Relaxed structures from a DFT study of PH3 adsorbed on bare cubic TaN(100), distorted

They can include metastable forms and reference structures, such as a clean host or a free molecule. Learned potentials proposed many of the starting structures, and made any amorphous part.

A slab (H3N48PTa48), relaxed in r2SCAN+rVV10 with the first 32 atoms held:
100
Lattice="12.4087 0 0 0 12.4087 0 0 0 22" pbc="T T F"
N 0 0 5
N 3.102 0 5
N 6.204 0 5
N 9.306 0 5
Ta 1.551 1.551 5
Ta 4.653 1.551 5
Ta 7.755 1.551 5
Ta 10.858 1.551 5
N 0 3.102 5
N 3.102 3.102 5
N 6.204 3.102 5
N 9.306 3.102 5
Ta 1.551 4.653 5
Ta 4.653 4.653 5
Ta 7.755 4.653 5
Ta 10.858 4.653 5
N 0 6.204 5
N 3.102 6.204 5
N 6.204 6.204 5
N 9.306 6.204 5
Ta 1.551 7.755 5
Ta 4.653 7.755 5
Ta 7.755 7.755 5
Ta 10.858 7.755 5
N 0 9.306 5
N 3.102 9.306 5
N 6.204 9.306 5
N 9.306 9.306 5
Ta 1.551 10.858 5
Ta 4.653 10.858 5
Ta 7.755 10.858 5
Ta 10.858 10.858 5
N 4.674 7.551 7.045
Ta 9.153 0.009 7.112
N 4.595 1.368 7.104
N 10.85 1.381 7.143
N 1.604 1.746 7.103
N 7.763 1.728 7.145
Ta 9.459 3.103 7.115
N 1.613 4.484 7.112
N 7.777 4.475 7.132
N 10.846 4.828 7.144
N 4.639 4.859 7.107
Ta 9.167 6.212 7.122
N 10.856 7.584 7.142
N 1.582 7.938 7.098
N 7.754 7.934 7.132
Ta 9.451 9.302 7.114
N 1.601 10.665 7.107
N 4.583 11.03 7.102
N 10.839 11.032 7.14
Ta 0.143 0.002 7.185
Ta 6.281 0.003 7.222
Ta 3.319 3.12 7.153
Ta 6.063 3.104 7.205
Ta 12.331 3.108 7.223
Ta 0.156 6.202 7.19
Ta 2.917 6.224 7.174
Ta 3.312 9.267 7.187
Ta 6.049 9.308 7.231
Ta 12.32 9.309 7.227
N 7.768 10.692 7.151
Ta 2.875 12.407 7.158
Ta 6.327 6.208 7.266
Ta 7.634 1.443 9.243
Ta 4.778 1.486 9.224
Ta 1.441 1.64 9.222
Ta 10.993 1.669 9.242
Ta 10.992 4.538 9.242
Ta 1.43 4.573 9.227
Ta 4.758 4.646 9.214
Ta 7.667 4.741 9.225
Ta 7.665 7.647 9.228
Ta 1.414 7.834 9.221
Ta 10.98 7.871 9.24
Ta 10.981 10.747 9.238
Ta 1.432 10.777 9.225
Ta 4.781 10.971 9.224
Ta 7.626 10.984 9.249
N 9.301 0.003 9.344
Ta 4.696 7.771 9.28
N 3.07 0.01 9.353
N 3.142 3.089 9.388
N 9.323 3.098 9.356
N 3.056 6.185 9.351
N 9.315 6.207 9.36
N 9.318 9.312 9.352
N 3.104 9.354 9.397
N 12.379 0.004 9.539
N 12.381 6.204 9.541
N 6.265 9.334 9.543
N 6.253 3.097 9.584
N 6.161 6.187 9.699
N 6.186 0.013 9.946
N 0.023 3.101 9.936
N 0.016 9.309 9.924
P 4.537 7.98 11.846
H 4.535 9.283 12.397
H 3.389 7.478 12.506
H 5.524 7.397 12.672

A slab (H3N48PTa48), relaxed in r2SCAN+rVV10 with the first 32 atoms held:
100
Lattice="12.4087 0 0 0 12.4087 0 0 0 22" pbc="T T F"
N 0 0 5
N 3.102 0 5
N 6.204 0 5
N 9.306 0 5
Ta 1.551 1.551 5
Ta 4.653 1.551 5
Ta 7.755 1.551 5
Ta 10.858 1.551 5
N 0 3.102 5
N 3.102 3.102 5
N 6.204 3.102 5
N 9.306 3.102 5
Ta 1.551 4.653 5
Ta 4.653 4.653 5
Ta 7.755 4.653 5
Ta 10.858 4.653 5
N 0 6.204 5
N 3.102 6.204 5
N 6.204 6.204 5
N 9.306 6.204 5
Ta 1.551 7.755 5
Ta 4.653 7.755 5
Ta 7.755 7.755 5
Ta 10.858 7.755 5
N 0 9.306 5
N 3.102 9.306 5
N 6.204 9.306 5
N 9.306 9.306 5
Ta 1.551 10.858 5
Ta 4.653 10.858 5
Ta 7.755 10.858 5
Ta 10.858 10.858 5
N 1.53 4.449 7.046
Ta 9.154 -0.001 7.115
N 4.591 1.382 7.112
N 10.835 1.373 7.132
N 7.767 1.726 7.144
N 1.566 1.757 7.107
Ta 9.446 3.111 7.122
N 7.756 4.481 7.142
N 4.621 4.835 7.098
N 10.859 4.832 7.132
Ta 9.162 6.2 7.115
N 4.603 7.563 7.106
N 1.622 7.929 7.102
N 7.774 7.93 7.14
Ta 9.46 9.317 7.111
N 1.609 10.675 7.104
N 7.762 10.687 7.143
N 10.851 11.034 7.145
N 4.601 11.052 7.103
Ta 0.141 0.003 7.206
Ta 2.885 0.018 7.152
Ta 6.282 0.005 7.224
Ta 3.288 3.122 7.174
Ta 6.048 3.099 7.19
Ta 0.155 6.207 7.23
Ta 2.891 6.165 7.187
Ta 6.293 6.207 7.227
N 10.844 7.591 7.151
Ta 3.329 9.305 7.158
Ta 6.061 9.308 7.185
Ta 12.332 9.31 7.222
Ta 12.286 3.107 7.266
Ta 7.621 1.436 9.242
Ta 1.448 1.543 9.214
Ta 4.774 1.471 9.227
Ta 10.945 1.64 9.225
Ta 10.948 4.545 9.229
Ta 4.791 4.732 9.22
Ta 7.633 4.769 9.24
Ta 7.632 7.644 9.238
Ta 4.773 7.675 9.225
Ta 1.423 7.869 9.224
Ta 10.986 7.882 9.249
Ta 10.979 10.75 9.243
Ta 1.426 10.793 9.224
Ta 4.763 10.946 9.222
Ta 7.62 10.975 9.242
Ta 1.506 4.668 9.28
N 9.312 9.309 9.344
N 3.149 3.083 9.352
N 9.298 3.105 9.36
N 9.295 6.21 9.352
N 3.1 6.251 9.396
N 3.135 9.316 9.353
N 3.062 12.396 9.388
N 9.29 12.404 9.356
N 6.232 3.101 9.541
N 12.348 6.233 9.541
N 6.234 9.31 9.539
N 12.36 12.404 9.583
N 0.043 3.084 9.699
N 6.188 6.207 9.924
N 0.018 9.32 9.946
N 6.181 12.407 9.936
P 1.676 4.883 11.845
H 1.627 6.186 12.393
H 2.852 4.434 12.492
H 0.725 4.259 12.684

A slab (H3N48PTa48), relaxed in r2SCAN+rVV10 with the first 32 atoms held:
100
Lattice="12.4087 0 0 0 12.4087 0 0 0 22" pbc="T T F"
N 0 0 5
N 3.102 0 5
N 6.204 0 5
N 9.306 0 5
Ta 1.551 1.551 5
Ta 4.653 1.551 5
Ta 7.755 1.551 5
Ta 10.858 1.551 5
N 0 3.102 5
N 3.102 3.102 5
N 6.204 3.102 5
N 9.306 3.102 5
Ta 1.551 4.653 5
Ta 4.653 4.653 5
Ta 7.755 4.653 5
Ta 10.858 4.653 5
N 0 6.204 5
N 3.102 6.204 5
N 6.204 6.204 5
N 9.306 6.204 5
Ta 1.551 7.755 5
Ta 4.653 7.755 5
Ta 7.755 7.755 5
Ta 10.858 7.755 5
N 0 9.306 5
N 3.102 9.306 5
N 6.204 9.306 5
N 9.306 9.306 5
Ta 1.551 10.858 5
Ta 4.653 10.858 5
Ta 7.755 10.858 5
Ta 10.858 10.858 5
Ta 9.139 0.004 7.117
N 4.578 1.374 7.11
N 10.836 1.369 7.149
N 1.596 1.737 7.107
N 7.763 1.73 7.148
Ta 9.457 3.107 7.118
N 1.588 4.476 7.107
N 7.768 4.487 7.114
N 10.865 4.82 7.12
N 4.677 4.861 7.086
Ta 9.172 6.22 7.13
N 4.678 7.55 7.087
N 10.882 7.581 7.124
N 1.585 7.925 7.108
N 7.741 7.935 7.081
Ta 9.448 9.277 7.124
N 1.597 10.662 7.108
N 7.771 10.682 7.144
N 4.574 11.04 7.108
N 10.822 11.023 7.148
Ta 6.276 0.002 7.213
Ta 3.294 3.129 7.155
Ta 6.069 3.113 7.232
Ta 12.321 3.091 7.222
Ta 0.16 6.199 7.188
Ta 2.926 6.203 7.15
Ta 3.293 9.277 7.158
Ta 6.061 9.308 7.222
Ta 12.321 9.309 7.225
Ta 0.129 12.4 7.185
Ta 2.87 12.405 7.154
Ta 6.4 6.211 7.32
Ta 4.765 1.46 9.23
Ta 1.438 1.635 9.227
Ta 10.986 1.656 9.245
Ta 4.636 4.547 9.186
Ta 10.994 4.534 9.226
Ta 1.431 4.565 9.22
Ta 1.432 7.834 9.221
Ta 4.649 7.852 9.185
Ta 10.993 7.862 9.229
Ta 10.984 10.741 9.245
Ta 1.437 10.765 9.228
Ta 4.764 10.949 9.225
Ta 7.614 10.98 9.248
Ta 7.616 1.43 9.251
N 9.33 3.091 9.341
Ta 7.69 4.797 9.327
N 3.038 6.201 9.346
N 9.456 6.186 9.302
Ta 7.702 7.612 9.333
N 9.324 9.305 9.348
N 9.286 12.406 9.345
N 3.119 9.349 9.449
N 3.065 12.407 9.357
N 3.115 3.051 9.451
N 0.004 6.199 9.53
N 5.937 6.193 9.514
N 6.235 9.301 9.54
N 12.376 12.402 9.54
N 6.231 3.106 9.556
N 0.012 3.09 9.933
N 0.011 9.307 9.933
N 6.171 -0.001 9.954
H 7.865 4.872 11.292
P 7.752 6.429 11.514
H 6.679 6.262 12.421
H 8.832 6.327 12.426

A slab (H3N48PTa48), relaxed in r2SCAN+rVV10 with the first 32 atoms held:
100
Lattice="12.4087 0 0 0 12.4087 0 0 0 22" pbc="T T F"
N 0 0 5
N 3.102 0 5
N 6.204 0 5
N 9.306 0 5
Ta 1.551 1.551 5
Ta 4.653 1.551 5
Ta 7.755 1.551 5
Ta 10.858 1.551 5
N 0 3.102 5
N 3.102 3.102 5
N 6.204 3.102 5
N 9.306 3.102 5
Ta 1.551 4.653 5
Ta 4.653 4.653 5
Ta 7.755 4.653 5
Ta 10.858 4.653 5
N 0 6.204 5
N 3.102 6.204 5
N 6.204 6.204 5
N 9.306 6.204 5
Ta 1.551 7.755 5
Ta 4.653 7.755 5
Ta 7.755 7.755 5
Ta 10.858 7.755 5
N 0 9.306 5
N 3.102 9.306 5
N 6.204 9.306 5
N 9.306 9.306 5
Ta 1.551 10.858 5
Ta 4.653 10.858 5
Ta 7.755 10.858 5
Ta 10.858 10.858 5
Ta 9.154 0.002 7.112
N 4.597 1.36 7.104
N 10.843 1.384 7.142
N 1.605 1.737 7.101
N 7.764 1.727 7.146
Ta 9.451 3.108 7.116
N 1.603 4.472 7.103
N 7.759 4.479 7.143
N 4.601 4.846 7.106
N 10.849 4.827 7.148
Ta 9.155 6.199 7.113
N 4.603 7.575 7.104
N 10.839 7.58 7.142
N 7.765 7.926 7.144
N 1.568 7.959 7.104
Ta 9.447 9.312 7.122
N 1.565 10.658 7.105
N 7.76 10.687 7.141
N 4.604 11.039 7.106
N 10.845 11.039 7.133
Ta 0.141 0.004 7.207
Ta 6.285 0.002 7.226
Ta 3.321 3.103 7.158
Ta 6.056 3.102 7.192
Ta 12.325 3.104 7.227
Ta 0.141 6.205 7.204
Ta 2.886 6.221 7.155
Ta 6.287 6.205 7.228
Ta 3.304 9.307 7.158
Ta 6.053 9.305 7.191
Ta 2.885 12.395 7.156
Ta 12.286 9.309 7.252
Ta 7.618 1.438 9.244
Ta 4.763 1.468 9.223
Ta 1.431 1.627 9.222
Ta 10.983 1.674 9.242
Ta 10.982 4.54 9.245
Ta 1.428 4.578 9.223
Ta 4.765 4.737 9.224
Ta 7.625 4.769 9.242
Ta 7.624 7.64 9.244
Ta 4.772 7.68 9.221
Ta 1.461 7.762 9.208
Ta 10.966 7.847 9.229
Ta 10.961 10.749 9.242
Ta 1.459 10.842 9.208
Ta 4.768 10.939 9.222
Ta 7.613 10.978 9.241
N 9.286 0.005 9.338
N 9.312 3.104 9.347
N 9.301 9.299 9.342
N 3.061 0.01 9.39
N 3.132 3.104 9.356
N 3.065 6.193 9.389
N 9.294 6.203 9.352
N 3.135 9.307 9.352
N 6.228 3.104 9.541
N 6.228 9.308 9.541
N 12.37 0.009 9.558
N 12.37 6.198 9.576
N 0.075 9.291 9.749
N 6.176 0.002 9.93
N 0.025 3.102 9.921
N 6.178 6.204 9.922
H 10.254 11.371 11.442
H 10.312 9.419 12.157
H 11.988 10.611 12.306
P 10.619 10.71 12.665

A slab (H3N48PTa48), relaxed in rev-vdW-DF2 with the first 32 atoms held:
100
Lattice="12.4534 0 0 0 12.4534 0 0 0 22.0792" pbc="T T F"
N 0 0 5.018
N 3.113 0 5.018
N 6.226 0 5.018
N 9.339 0 5.018
Ta 1.557 1.557 5.018
Ta 4.67 1.557 5.018
Ta 7.783 1.557 5.018
Ta 10.897 1.557 5.018
N 0 3.113 5.018
N 3.113 3.113 5.018
N 6.226 3.113 5.018
N 9.339 3.113 5.018
Ta 1.557 4.67 5.018
Ta 4.67 4.67 5.018
Ta 7.783 4.67 5.018
Ta 10.897 4.67 5.018
N 0 6.226 5.018
N 3.113 6.226 5.018
N 6.226 6.226 5.018
N 9.339 6.226 5.018
Ta 1.557 7.783 5.018
Ta 4.67 7.783 5.018
Ta 7.783 7.783 5.018
Ta 10.897 7.783 5.018
N 0 9.339 5.018
N 3.113 9.339 5.018
N 6.226 9.339 5.018
N 9.339 9.339 5.018
Ta 1.557 10.897 5.018
Ta 4.67 10.897 5.018
Ta 7.783 10.897 5.018
Ta 10.897 10.897 5.018
N 1.548 4.489 7.089
N 4.657 4.85 7.149
N 4.65 11.08 7.148
Ta 0.128 0.001 7.247
Ta 2.935 0.002 7.174
Ta 9.193 0.003 7.167
N 4.641 1.386 7.158
N 10.883 1.384 7.158
N 1.574 1.74 7.153
N 7.797 1.731 7.161
Ta 3.279 3.128 7.184
Ta 6.098 3.114 7.241
Ta 9.489 3.118 7.168
N 7.792 4.501 7.164
N 10.899 4.844 7.152
Ta 2.934 6.209 7.199
Ta 9.196 6.225 7.164
N 4.648 7.603 7.152
N 10.888 7.617 7.17
N 1.59 7.957 7.152
N 7.8 7.954 7.161
Ta 3.298 9.34 7.176
Ta 6.102 9.341 7.236
Ta 9.493 9.345 7.157
N 1.585 10.717 7.153
N 7.793 10.73 7.161
N 10.889 11.069 7.165
Ta 6.33 0.007 7.258
Ta 12.341 3.119 7.272
Ta 0.143 6.223 7.269
Ta 6.334 6.227 7.258
Ta 12.354 9.341 7.256
Ta 1.468 1.52 9.268
Ta 7.695 1.487 9.27
Ta 4.755 1.558 9.271
Ta 10.965 1.609 9.268
Ta 10.959 4.593 9.263
Ta 1.522 4.693 9.327
Ta 4.776 4.674 9.266
Ta 7.698 4.738 9.272
Ta 7.694 7.714 9.27
Ta 1.469 7.83 9.265
Ta 4.755 7.778 9.266
Ta 10.992 7.868 9.277
Ta 10.985 10.833 9.275
Ta 1.47 10.899 9.268
Ta 4.748 10.902 9.261
Ta 7.689 10.967 9.271
N 3.149 3.097 9.416
N 9.332 3.111 9.428
N 9.339 6.232 9.418
N 3.118 6.263 9.431
N 3.141 9.347 9.433
N 9.339 9.343 9.413
N 3.09 12.448 9.437
N 9.336 12.447 9.429
N 6.262 3.111 9.64
N 12.4 6.247 9.598
N 6.259 9.343 9.632
N 6.186 0 9.75
N 0.028 3.096 9.666
N 12.413 12.45 9.655
N 6.195 6.229 9.762
N 0.031 9.354 9.783
P 1.641 4.794 11.906
H 1.973 6.03 12.53
H 2.57 3.954 12.584
H 0.478 4.478 12.663

A slab (H3N48PTa48), relaxed in vdW-DF2 with the first 32 atoms held:
100
Lattice="12.7711 0 0 0 12.7711 0 0 0 22.6424" pbc="T T F"
N 0 0 5.146
N 3.193 0 5.146
N 6.385 0 5.146
N 9.578 0 5.146
Ta 1.596 1.596 5.146
Ta 4.789 1.596 5.146
Ta 7.981 1.596 5.146
Ta 11.175 1.596 5.146
N 0 3.193 5.146
N 3.193 3.193 5.146
N 6.385 3.193 5.146
N 9.578 3.193 5.146
Ta 1.596 4.789 5.146
Ta 4.789 4.789 5.146
Ta 7.981 4.789 5.146
Ta 11.175 4.789 5.146
N 0 6.385 5.146
N 3.193 6.385 5.146
N 6.385 6.385 5.146
N 9.578 6.385 5.146
Ta 1.596 7.981 5.146
Ta 4.789 7.981 5.146
Ta 7.981 7.981 5.146
Ta 11.175 7.981 5.146
N 0 9.578 5.146
N 3.193 9.578 5.146
N 6.385 9.578 5.146
N 9.578 9.578 5.146
Ta 1.596 11.175 5.146
Ta 4.789 11.175 5.146
Ta 7.981 11.175 5.146
Ta 11.175 11.175 5.146
N 4.725 1.39 7.33
N 11.103 1.492 7.341
N 1.661 1.798 7.329
Ta 9.652 3.333 7.334
N 1.621 4.597 7.273
N 4.742 4.955 7.322
Ta 9.519 6.247 7.335
N 4.723 7.775 7.328
N 1.661 8.178 7.324
Ta 9.658 9.697 7.329
N 1.646 11.008 7.324
N 4.736 11.34 7.33
Ta 9.49 12.651 7.328
Ta 0.178 0.037 7.406
Ta 2.95 0.014 7.379
N 8.037 1.704 7.352
Ta 3.426 3.183 7.388
Ta 6.201 3.159 7.403
N 7.885 4.633 7.373
N 11.282 4.945 7.385
Ta 0.193 6.407 7.441
Ta 2.95 6.375 7.4
N 11.128 7.879 7.362
N 8.037 8.073 7.352
Ta 6.204 9.547 7.402
Ta 3.434 9.561 7.376
N 7.896 11.003 7.389
N 11.253 11.347 7.381
Ta 12.726 3.209 7.514
Ta 6.432 6.373 7.509
Ta 12.716 9.603 7.504
Ta 6.434 12.752 7.505
Ta 7.831 1.43 9.541
Ta 4.934 1.465 9.548
Ta 11.303 1.754 9.532
Ta 4.965 4.874 9.548
Ta 7.843 7.822 9.54
Ta 1.438 8.161 9.542
Ta 11.314 8.155 9.549
Ta 1.446 11.101 9.545
Ta 4.929 11.272 9.549
Ta 1.43 1.75 9.558
N 3.223 3.175 9.594
N 9.61 3.206 9.605
Ta 11.322 4.656 9.582
Ta 1.506 4.756 9.61
Ta 7.858 4.92 9.563
N 3.206 6.39 9.61
N 9.555 6.393 9.6
Ta 4.944 7.842 9.552
N 3.2 9.591 9.587
N 9.601 9.59 9.603
Ta 11.309 11.053 9.567
Ta 7.833 11.302 9.573
N 3.183 12.757 9.586
N 9.538 12.762 9.602
N 12.728 0.032 9.789
N 6.428 3.168 9.789
N 12.709 6.446 9.792
N 6.418 9.552 9.788
N 12.746 3.175 10.282
N 6.378 6.367 10.293
N 0.008 9.612 10.303
N 6.364 12.756 10.295
P 1.75 5.044 12.264
H 1.663 6.353 12.801
H 2.967 4.659 12.88
H 0.848 4.386 13.133

A slab (H3N48PTa48), relaxed in RPBE with the first 32 atoms held:
100
Lattice="12.5552 0 0 0 12.5552 0 0 0 22.2596" pbc="T T F"
N 0 0 5.059
N 3.139 0 5.059
N 6.277 0 5.059
N 9.416 0 5.059
Ta 1.569 1.569 5.059
Ta 4.708 1.569 5.059
Ta 7.846 1.569 5.059
Ta 10.986 1.569 5.059
N 0 3.139 5.059
N 3.139 3.139 5.059
N 6.277 3.139 5.059
N 9.416 3.139 5.059
Ta 1.569 4.708 5.059
Ta 4.708 4.708 5.059
Ta 7.846 4.708 5.059
Ta 10.986 4.708 5.059
N 0 6.277 5.059
N 3.139 6.277 5.059
N 6.277 6.277 5.059
N 9.416 6.277 5.059
Ta 1.569 7.846 5.059
Ta 4.708 7.846 5.059
Ta 7.846 7.846 5.059
Ta 10.986 7.846 5.059
N 0 9.416 5.059
N 3.139 9.416 5.059
N 6.277 9.416 5.059
N 9.416 9.416 5.059
Ta 1.569 10.986 5.059
Ta 4.708 10.986 5.059
Ta 7.846 10.986 5.059
Ta 10.986 10.986 5.059
N 1.562 4.515 7.148
Ta 2.938 0.012 7.245
Ta 9.271 0 7.213
N 4.657 1.401 7.202
N 10.965 1.392 7.213
N 7.863 1.744 7.226
N 1.587 1.765 7.197
Ta 9.556 3.143 7.216
N 7.857 4.535 7.226
N 4.676 4.885 7.189
N 10.985 4.885 7.213
Ta 9.276 6.274 7.209
N 4.665 7.662 7.193
N 10.97 7.683 7.23
N 1.628 8.021 7.19
N 7.868 8.02 7.223
Ta 3.35 9.416 7.249
Ta 9.563 9.427 7.206
N 1.621 10.805 7.193
N 7.856 10.816 7.224
N 4.664 11.173 7.192
N 10.976 11.162 7.227
Ta 0.13 0.001 7.287
Ta 6.356 0.005 7.29
Ta 6.138 3.136 7.273
Ta 12.448 3.145 7.323
Ta 3.318 3.153 7.261
Ta 2.938 6.248 7.276
Ta 0.147 6.277 7.314
Ta 6.364 6.278 7.289
Ta 6.145 9.418 7.272
Ta 12.477 9.422 7.287
Ta 4.82 1.493 9.335
Ta 7.715 1.459 9.343
Ta 1.468 1.557 9.325
Ta 11.069 1.646 9.327
Ta 11.071 4.603 9.328
Ta 4.839 4.782 9.327
Ta 7.722 4.818 9.342
Ta 7.72 7.736 9.341
Ta 4.82 7.768 9.33
Ta 1.451 7.952 9.327
Ta 11.114 7.972 9.346
Ta 1.456 10.934 9.332
Ta 11.108 10.889 9.345
Ta 4.811 11.067 9.33
Ta 7.716 11.099 9.344
Ta 1.514 4.714 9.413
N 3.19 3.12 9.476
N 9.418 3.139 9.491
N 3.134 6.316 9.523
N 9.396 6.281 9.48
N 3.174 9.424 9.49
N 9.432 9.42 9.474
N 3.098 12.545 9.528
N 9.397 12.551 9.492
N 6.298 3.135 9.667
N 12.495 6.309 9.66
N 6.301 9.419 9.661
N 12.516 12.552 9.717
N 0.025 3.111 9.809
N 6.258 6.279 10.024
N 0.023 9.431 10.025
N 6.252 12.553 10.022
P 1.643 4.862 12.039
H 2.751 4.281 12.724
H 1.689 6.142 12.664
H 0.607 4.292 12.833
